Relaxed crystal structures

InOF (Pmn21), relaxed in r2SCAN+rVV10:
{"group": "Pmn2_1", "cell": {"a": 3.394, "b": 4.757, "c": 5.007}, "sites": [["In", "2a", 0, 0.2892, 0], ["O", "2a", 0, 0.5784, 0.3054], ["F", "2a", 0, 0.9276, 0.7283]]}

AlSF (P-6m2), relaxed in PBE:
{"group": "P-6m2", "cell": {"a": 3.995, "c": 3.744}, "sites": [["Al", "1a", 0, 0, 0], ["S", "1c", "1/3", "2/3", 0], ["F", "1b", 0, 0, 0.5]]}

AlSeF (P-6m2), relaxed in r2SCAN+rVV10:
{"group": "P-6m2", "cell": {"a": 4.178, "c": 3.703}, "sites": [["Al", "1a", 0, 0, 0], ["Se", "1c", "1/3", "2/3", 0], ["F", "1b", 0, 0, 0.5]]}

GaSF (P-6m2), relaxed in PBE:
{"group": "P-6m2", "cell": {"a": 4.003, "c": 4.018}, "sites": [["Ga", "1a", 0, 0, 0], ["S", "1c", "1/3", "2/3", 0], ["F", "1b", 0, 0, 0.5]]}

InTeCl (Pmmn), relaxed in PBE:
{"group": "Pmmn", "origin": 2, "cell": {"a": 6.13, "b": 4.048, "c": 8.183}, "sites": [["In", "2b", 0.25, 0.75, 0.1238], ["Te", "2a", 0.25, 0.25, 0.8685], ["Cl", "2a", 0.25, 0.25, 0.3379]]}

BSeF (Amm2), relaxed in PBE:
{"group": "Amm2", "cell": {"a": 3.203, "b": 8.117, "c": 6.198}, "sites": [["Se", "2a", 0, 0, 0], ["B", "2b", 0.5, 0, 0.1859], ["F", "2b", 0.5, 0, 0.3991]]}

BSeCl (Amm2), relaxed in r2SCAN+rVV10:
{"group": "Amm2", "cell": {"a": 3.21, "b": 7.178, "c": 6.259}, "sites": [["Se", "2a", 0, 0, 0], ["B", "2b", 0.5, 0, 0.1811], ["Cl", "2b", 0.5, 0, 0.4568]]}

BSeCl (Pnma), relaxed in r2SCAN+rVV10:
{"group": "Pnma", "cell": {"a": 5.74, "b": 6.844, "c": 7.027}, "sites": [["B", "4c", 0.7711, 0.25, 0.1431], ["Se", "4c", 0.9298, 0.25, 0.3862], ["Cl", "4c", 0.9052, 0.25, 0.9195]]}

BSeBr (Pnma), relaxed in r2SCAN:
{"group": "Pnma", "cell": {"a": 5.825, "b": 7.437, "c": 7.532}, "sites": [["B", "4c", 0.7769, 0.25, 0.151], ["Se", "4c", 0.9403, 0.25, 0.3753], ["Br", "4c", 0.9135, 0.25, 0.9197]]}

BSeF (Amm2), relaxed in r2SCAN+rVV10:
{"group": "Amm2", "cell": {"a": 3.18, "b": 6.541, "c": 5.529}, "sites": [["Se", "2a", 0, 0, 0], ["B", "2b", 0.5, 0, 0.2071], ["F", "2b", 0.5, 0, 0.4443]]}
